Relaxed surfaces of Bi2Ti2O7 (Fd-3m)

Miller indices refer to the conventional cell with roughly a = 10.4 Å. A slab's termination, or an adsorbate's site, needn't be the most stable one. Unless it was free, the lattice is the bulk crystal's, which may come from another functional.

A (210) slab (20 Bi, 70 O and 20 Ti atoms), relaxed in r2SCAN with the first 45 atoms held:
110
Lattice="10.3216 0 0 -5.1608 11.54 0 0 0 27.7337" pbc="T T F"
O 6.451 0.102 11.491
O 0.76 6.347 11.729
O 3.871 6.347 11.729
O 6.982 6.347 11.729
O 1.29 1.052 11.966
O 9.031 0.34 12.203
Ti 0 4.616 12.306
Bi 5.161 4.616 12.306
Bi -2.58 10.386 12.306
Ti 2.58 10.386 12.306
O 1.29 8.892 12.408
O -1.29 8.18 12.645
O -0.76 2.885 12.883
O 3.34 2.885 12.883
O 6.451 2.885 12.883
O 3.871 9.13 13.12
O 6.451 8.418 13.357
Ti 0 1.154 13.46
Bi 5.161 1.154 13.46
Ti -2.58 6.924 13.46
Bi 2.58 6.924 13.46
O -1.29 5.43 13.562
O 1.29 4.718 13.799
O -4.401 10.963 14.037
O -1.29 10.963 14.037
O 1.821 10.963 14.037
O 6.451 5.668 14.274
O 3.871 4.956 14.511
Ti 2.58 3.462 14.614
Bi 7.741 3.462 14.614
Bi 0 9.232 14.614
Ti 5.161 9.232 14.614
O 1.29 1.968 14.716
O 9.031 1.256 14.953
O -1.821 7.501 15.191
O 1.29 7.501 15.191
O 4.401 7.501 15.191
O 3.871 2.206 15.428
O 6.451 1.494 15.665
Bi 2.58 0 15.768
Ti 7.741 0 15.768
Bi 0 5.77 15.768
Ti 5.161 5.77 15.768
O 3.871 10.046 15.87
O -3.871 9.334 16.107
O 4.939 3.97 7.565
Bi 7.233 0.579 7.692
O 3.436 10.411 7.831
Bi -0.56 7.139 8.138
O -1.789 5.262 8.303
O 0.838 5.566 8.286
O 1.073 10.575 8.819
Bi -0.284 3.806 8.884
O 5.512 1.441 9.026
O 8.425 1.761 8.969
Ti 2.638 9.318 9.037
Ti 5.131 3.298 9.051
O 6.333 6.853 9.225
O 3.669 7.735 9.16
O 1.866 1.603 9.49
O 1.114 7.98 9.518
Bi 2.399 6.05 9.927
Ti 7.501 5.772 9.952
Bi 0.262 0.245 10.114
O -1.322 7.134 10.076
O 6.494 4.081 10.174
Ti 0.004 11.47 10.229
O 3.756 3.66 10.281
O -3.867 10.009 10.403
O 3.29 9.946 10.572
O -0.755 9.831 10.681
O -1.29 4.349 10.756
Bi 5.306 8.018 10.752
Ti 2.527 2.385 11.003
O 1.185 3.769 11.024
Bi 7.914 2.342 11.169
Ti -0.068 8.136 11.243
O 3.882 0.83 11.275
O 5.887 4.058 16.436
O 1.753 4.168 16.353
O -1.55 4.069 16.544
O -1.177 9.58 16.601
O 1.377 10.183 16.573
O 6.485 6.633 16.887
Bi 2.889 8.278 16.916
Bi -0.175 2.059 17.021
Ti -2.518 7.922 16.975
Ti 4.958 2.253 17.075
O 3.827 5.955 17.206
O 4.402 0.494 17.425
O 8.541 0.567 17.468
O 1.199 0.429 17.584
O -1.115 6.714 17.627
Ti 2.7 4.711 17.816
Ti 0.054 10.353 17.842
O 3.728 3.22 18.092
Bi 7.367 4.363 18.127
Bi 5.739 10 18.162
O 6.369 2.402 18.429
O -2.855 8.848 18.538
O 1.461 5.736 18.698
O 8.916 2.723 18.915
O 0.504 8.811 18.9
O 3.48 9.072 18.876
Ti 7.824 1.23 19.049
Ti 0.035 6.945 19.125
O 1.158 11.312 19.123
Bi 2.22 9.918 20.308
O 8.53 0.198 20.356
O -0.721 6.587 20.531

A (411) slab (36 Bi, 126 O and 36 Ti atoms), relaxed in r2SCAN with the first 72 atoms held:
198
Lattice="7.2985 0 0 0 30.9649 0 0 0 25.6478" pbc="T T F"
O 1.825 6.451 10.999
Ti 0 10.322 10.999
Ti 3.649 10.322 10.999
O 5.474 14.192 10.999
Bi 0 25.804 10.999
Bi 3.649 25.804 10.999
O 4.024 0.076 11.482
O 6.923 0.076 11.482
O 5.474 6.274 11.499
O 0.375 23.3 11.482
O 3.274 23.3 11.482
O 1.825 29.498 11.499
Bi 1.825 4.301 11.607
Ti 5.474 4.301 11.607
Ti 1.825 19.783 11.607
Bi 5.474 19.783 11.607
O 5.474 2.327 11.715
O 4.024 8.525 11.733
O 6.923 8.525 11.733
O 1.825 10.068 11.715
O 0.375 16.266 11.733
O 3.274 16.266 11.733
O 1.825 2.15 12.216
Bi 0 13.762 12.216
Bi 3.649 13.762 12.216
O 5.474 25.374 12.216
Ti 0 29.245 12.216
Ti 3.649 29.245 12.216
O 4.024 11.258 12.699
O 6.923 11.258 12.699
O 5.474 17.456 12.716
O 0.375 18.999 12.699
O 3.274 18.999 12.699
O 1.825 25.197 12.716
Bi 1.825 7.741 12.824
Ti 5.474 7.741 12.824
Ti 1.825 23.224 12.824
Bi 5.474 23.224 12.824
O 4.024 4.224 12.949
O 6.923 4.224 12.949
O 1.825 21.25 12.932
O 0.375 27.448 12.949
O 3.274 27.448 12.949
O 5.474 28.991 12.932
Bi 0 1.72 13.432
Bi 3.649 1.72 13.432
O 1.825 13.332 13.432
Ti 0 17.203 13.432
Ti 3.649 17.203 13.432
O 5.474 21.073 13.432
O 1.825 5.414 13.932
O 4.024 6.957 13.915
O 6.923 6.957 13.915
O 5.474 13.155 13.932
O 0.375 30.181 13.915
O 3.274 30.181 13.915
Bi 1.825 11.182 14.04
Ti 5.474 11.182 14.04
Ti 1.825 26.664 14.04
Bi 5.474 26.664 14.04
O 5.474 9.208 14.148
O 1.825 16.95 14.148
O 4.024 15.406 14.165
O 6.923 15.406 14.165
O 0.375 23.147 14.165
O 3.274 23.147 14.165
O 5.474 1.29 14.649
Ti 0 5.161 14.649
Ti 3.649 5.161 14.649
O 1.825 9.031 14.649
Bi 0 20.643 14.649
Bi 3.649 20.643 14.649
O 1.839 19.159 7.099
O 2.106 8.152 7.165
O 3.399 4.62 7.422
O 6.689 24.744 7.576
O 1.79 11.314 7.736
Ti 7.219 15.321 7.671
Bi 1.569 24.581 7.725
O 4.646 27.27 7.742
Bi 6.792 30.865 7.663
O 5.848 3.467 7.89
O 0.481 13.705 7.944
O 7.048 28.613 7.936
Ti 5.157 25.506 8.045
O 3.671 21.519 8.131
O 0.759 5.393 8.197
Ti 1.769 9.559 8.183
O 3.267 13.636 8.192
O 5.55 15.194 8.177
Bi 0.036 19.064 8.154
Bi 5.308 9.453 8.307
O 1.505 30.589 8.312
Bi 2.781 6.347 8.448
O 7.136 21.106 8.354
Bi 3.312 19.323 8.532
Ti 4.14 3.416 8.569
O 5.194 7.48 8.647
O 3.837 24.39 8.648
Ti 0.182 3.745 8.689
O 0.566 16.387 8.875
Ti 1.863 12.752 8.951
O 1.883 3.016 9.108
Bi 5.085 13.104 9.053
O 5.386 30.165 9.141
O 6.95 1.444 9.221
O 4.107 1.606 9.223
O 0.226 9.242 9.176
O 3.265 9.518 9.237
O 1.55 23.095 9.161
O 1.511 26.086 9.195
Ti 5.464 28.262 9.161
Bi 1.521 28.508 9.185
O 3.231 16.782 9.289
Ti 3.592 22.449 9.604
O 5.596 26.143 9.702
O 5.654 18.586 9.792
O 1.514 18.793 9.921
Ti 7.245 22.162 9.855
Bi 2.039 0.996 10.009
Bi 6.924 6.878 9.995
O 4.2 4.329 10.142
O 5.47 10.427 10.24
O 0.527 11.925 10.205
O 5.436 22.533 10.174
O 3.364 12.138 10.254
Bi 5.134 16.555 10.304
O 7.016 4.317 10.373
Ti 1.828 16.183 10.394
Ti 5.505 0.838 10.482
O 1.797 14.348 10.473
O 3.184 20.719 10.537
O 4.138 28.233 10.517
O 7.004 28.203 10.477
O 0.154 20.762 10.96
O 0.154 25.686 14.688
O 4.138 18.214 15.13
O 3.184 25.728 15.111
O 1.797 1.134 15.175
Ti 5.505 14.645 15.166
O 7.004 18.244 15.171
O 7.016 11.165 15.275
Bi 5.134 29.893 15.344
Ti 1.828 30.264 15.254
O 3.364 3.344 15.394
O 0.527 3.557 15.443
O 5.47 5.055 15.408
O 4.2 11.153 15.506
O 5.436 23.915 15.473
Bi 2.039 14.486 15.639
Bi 6.924 8.604 15.653
O 1.514 27.655 15.726
Ti 7.245 24.286 15.793
O 5.596 20.305 15.945
O 5.654 27.861 15.856
Ti 3.592 23.998 16.044
O 3.265 5.965 16.411
O 4.107 13.877 16.425
O 6.95 14.038 16.427
O 3.231 29.665 16.359
O 0.226 6.24 16.472
O 1.883 12.467 16.539
O 5.386 16.283 16.507
Bi 1.521 17.94 16.463
Ti 5.464 18.186 16.487
O 1.511 20.361 16.452
O 1.55 23.353 16.487
Bi 5.085 2.379 16.595
Ti 1.863 2.73 16.697
O 0.566 30.06 16.772
O 5.194 8.003 17.001
Ti 0.182 11.737 16.958
O 3.837 22.057 17
Ti 4.14 12.066 17.079
Bi 3.312 27.125 17.116
Bi 2.781 9.135 17.2
Bi 5.308 6.029 17.341
O 1.505 15.858 17.336
O 7.136 25.341 17.293
O 5.55 0.289 17.471
O 3.267 1.846 17.456
Ti 1.769 5.924 17.465
O 0.759 10.089 17.451
O 3.671 24.929 17.516
Bi 0.036 27.383 17.494
Ti 5.157 20.941 17.603
O 0.481 1.777 17.704
O 7.048 17.834 17.712
O 5.848 12.016 17.757
O 1.79 4.168 17.911
O 4.646 19.178 17.905
Bi 1.569 21.866 17.923
Ti 7.219 0.161 17.977
Bi 6.792 15.582 17.984
O 6.689 21.704 18.072
O 3.399 10.862 18.226
O 2.106 7.331 18.483
O 1.839 27.288 18.549

A (331) slab (20 Bi, 70 O and 20 Ti atoms), relaxed in r2SCAN with the first 43 atoms held:
110
Lattice="7.2985 0 0 3.6493 15.9067 0 0 0 27.0266" pbc="T T F"
Ti 3.649 5.023 11.32
Ti 7.299 5.023 11.32
Ti 5.474 12.977 11.32
Bi 9.123 12.977 11.32
O 1.825 4.284 11.494
O 4.024 11.807 11.981
O 6.923 11.807 11.981
O 5.474 1.772 12.086
O 1.825 1.256 12.208
O 3.274 6.612 12.434
O 7.674 6.612 12.434
Bi 0 0 12.504
Bi 3.649 0 12.504
Ti 1.825 7.953 12.504
Bi 5.474 7.953 12.504
O 3.274 9.295 12.573
O 7.674 9.295 12.573
O 9.123 14.651 12.8
O 5.474 14.135 12.921
O 4.024 4.1 13.026
O 6.923 4.1 13.026
O 9.123 11.623 13.513
Bi 1.825 2.93 13.688
Ti 5.474 2.93 13.688
Ti 3.649 10.884 13.688
Ti 7.299 10.884 13.688
O 5.474 10.144 13.862
O 4.024 1.76 14.349
O 6.923 1.76 14.349
O 1.825 7.633 14.454
O 5.474 7.116 14.576
O 4.024 12.472 14.802
O 6.923 12.472 14.802
Bi 3.649 5.86 14.872
Bi 7.299 5.86 14.872
Ti 5.474 13.814 14.872
Bi 9.123 13.814 14.872
O 4.024 15.156 14.941
O 6.923 15.156 14.941
O 1.825 4.605 15.168
O 5.474 4.088 15.289
O 3.274 9.96 15.394
O 7.674 9.96 15.394
O 5.541 5.828 7.333
O 1.719 6.075 7.272
Bi 3.734 4.463 7.438
Bi 7.47 4.69 7.789
O 2.01 3.35 8.181
O 5.113 2.934 8.282
O 7.76 8.479 8.329
O 3.388 8.222 8.388
O 5.43 15.213 8.529
Ti 1.787 7.329 8.693
O 9.08 14.664 8.669
Bi 5.17 7.133 8.976
Ti 3.592 15.15 9.111
Ti 7.253 15.125 9.108
O 3.495 5.657 9.388
O 7.744 5.862 9.588
O 6.87 0.838 9.743
O 5.305 12.114 9.714
O 3.921 0.788 9.847
O 9.284 11.45 9.784
Ti 5.431 2.317 9.953
Bi 3.926 10.461 10.037
Bi 1.905 2.431 10.065
Bi 7.647 9.81 10.109
O 6.911 3.436 10.257
O 3.938 3.287 10.557
O 9.045 8.153 10.6
O 5.603 9.006 10.564
O 7.013 14.193 10.663
O 3.855 14.277 10.711
O 5.463 5.721 11.216
O 1.829 1.671 15.88
Ti 9.039 8.908 15.918
Ti 7.389 0.919 16.033
Bi 5.274 9.083 15.962
Ti 3.65 0.77 16.112
O 5.462 0.069 16.319
O 7.688 7.537 16.683
O 3.391 7.67 16.668
O 5.478 13.444 16.838
O 6.752 2.393 17.065
Ti 5.524 3.707 17.053
O 4.007 2.494 17.166
Bi 2.174 3.706 17.331
O 3.935 5.041 17.367
O 9.074 13.248 17.386
O 6.724 5.037 17.625
O 9.097 9.863 17.634
O 6.76 15.834 17.666
O 4.069 15.873 17.697
O 5.401 10.191 18.002
Bi 3.536 11.911 17.99
Bi 7.2 11.869 17.953
Ti 7.43 6.663 18.25
Ti 5.511 14.546 18.246
Ti 3.556 6.847 18.277
Bi 9.468 15.126 18.401
O 1.826 5.919 18.502
O 5.423 7.181 18.613
O 3.857 13.763 19.076
O 6.657 13.482 19.215
Ti 9.11 9.554 19.401
O 3.094 8.134 19.498
O 7.653 8.026 19.57
O 7.475 10.57 19.747
Bi 5.761 9.078 19.81
O 2.943 10.924 19.79

A (110) slab (12 Bi, 42 O and 12 Ti atoms), relaxed in r2SCAN with the first 22 atoms held:
66
Lattice="7.2985 0 0 0 10.3216 0 0 0 24.1983" pbc="T T F"
O 4.024 1.29 10.999
O 6.923 1.29 10.999
O 0.375 9.031 10.999
O 3.274 9.031 10.999
Bi 1.825 2.58 11.374
Ti 5.474 2.58 11.374
Ti 1.825 7.741 11.374
Bi 5.474 7.741 11.374
O 4.024 3.871 11.75
O 6.923 3.871 11.75
O 0.375 6.451 11.75
O 3.274 6.451 11.75
Bi 0 0 13.199
Bi 3.649 0 13.199
O 1.825 1.29 13.199
O 5.474 1.821 13.199
O 1.825 4.401 13.199
Ti 0 5.161 13.199
Ti 3.649 5.161 13.199
O 5.474 5.92 13.199
O 1.825 8.501 13.199
O 5.474 9.031 13.199
O 4.014 3.714 7.323
O 6.934 3.714 7.323
O 0.365 6.608 7.323
O 3.284 6.608 7.323
Bi 1.825 2.142 7.696
Bi 5.474 8.18 7.696
Ti 5.474 2.691 7.913
Ti 1.825 7.631 7.913
O 4.091 1.266 8.158
O 6.857 1.266 8.158
O 0.442 9.056 8.158
O 3.207 9.056 8.158
Bi 0 5.161 8.896
Bi 3.649 5.161 8.896
O 1.825 3.637 9.17
O 5.474 6.685 9.17
Ti 0 0 9.443
Ti 3.649 0 9.443
O 1.825 0.832 9.491
O 5.474 9.489 9.491
O 5.474 3.401 9.569
O 1.825 6.921 9.569
O 3.986 3.91 14.772
O 6.962 3.91 14.772
O 0.336 6.412 14.772
O 3.313 6.412 14.772
Bi 1.825 2.801 14.976
Bi 5.474 7.521 14.976
Ti 5.474 2.682 15.205
Ti 1.825 7.64 15.205
O 3.942 1.339 15.553
O 7.006 1.339 15.553
O 0.293 8.983 15.553
O 3.356 8.983 15.553
Ti 0 0 16.717
Ti 3.649 0 16.717
O 5.474 3.448 16.835
O 1.825 3.861 16.843
Bi 0 5.161 16.759
Bi 3.649 5.161 16.759
O 5.474 6.461 16.843
O 1.825 6.874 16.835
O 1.825 0.238 17.289
O 5.474 10.084 17.289
